Relaxed structures from a DFT study of AlCl3 adsorbed on a free monolayer of MoS2, with one top S in 16 missing

They can include metastable forms and reference structures, such as a clean host or a free molecule. Learned potentials proposed many of the starting structures, and made any amorphous part.

A slab (AlCl3Mo16S31), relaxed in r2SCAN+rVV10 with the first atom held:
51
Lattice="12.6927 0 0 -6.3464 10.9922 0 0 0 24" pbc="T T F"
S 1.587 0.916 5.052
S 11.067 0.911 5.043
S 4.761 6.415 5.042
S 7.889 6.417 5.043
S 3.156 9.195 5.041
S 6.326 9.172 4.993
S 4.74 0.929 5.147
S 7.898 0.936 5.103
S -0.023 3.673 5.069
S 3.159 3.659 5.093
S 6.325 3.66 5.104
S 9.486 3.669 5.083
S -1.612 6.424 5.069
S 1.564 6.423 5.066
S -3.194 9.197 5.053
S -0.032 9.186 5.092
Mo -0.025 1.812 6.6
Mo 9.504 1.832 6.638
Mo -1.614 4.588 6.626
Mo 1.567 4.59 6.627
Mo 4.744 4.601 6.638
Mo 7.905 4.602 6.639
Mo -0.022 7.342 6.626
Mo -3.224 7.352 6.601
Mo 3.177 7.354 6.596
Mo 6.324 7.393 6.559
Mo -4.829 10.06 6.562
Mo 1.576 10.088 6.636
Mo 4.784 10.06 6.559
Mo 3.13 1.839 6.669
Mo 6.337 1.85 6.686
Mo -1.622 10.071 6.669
S 1.496 0.847 8.162
S 4.724 0.918 8.238
S 7.942 0.913 8.21
S 11.128 0.854 8.154
S -0.025 3.654 8.168
S 3.142 3.698 8.197
S 6.328 3.708 8.211
S 9.503 3.678 8.193
S -1.628 6.432 8.168
S 1.585 6.435 8.165
S 4.775 6.501 8.153
S 7.869 6.498 8.155
S -3.299 9.153 8.162
S -0.006 9.151 8.196
S 3.238 9.165 8.153
Al 4.69 0.887 10.777
Cl 2.904 1.906 11.184
Cl 6.467 1.906 11.219
Cl -1.666 9.82 11.172
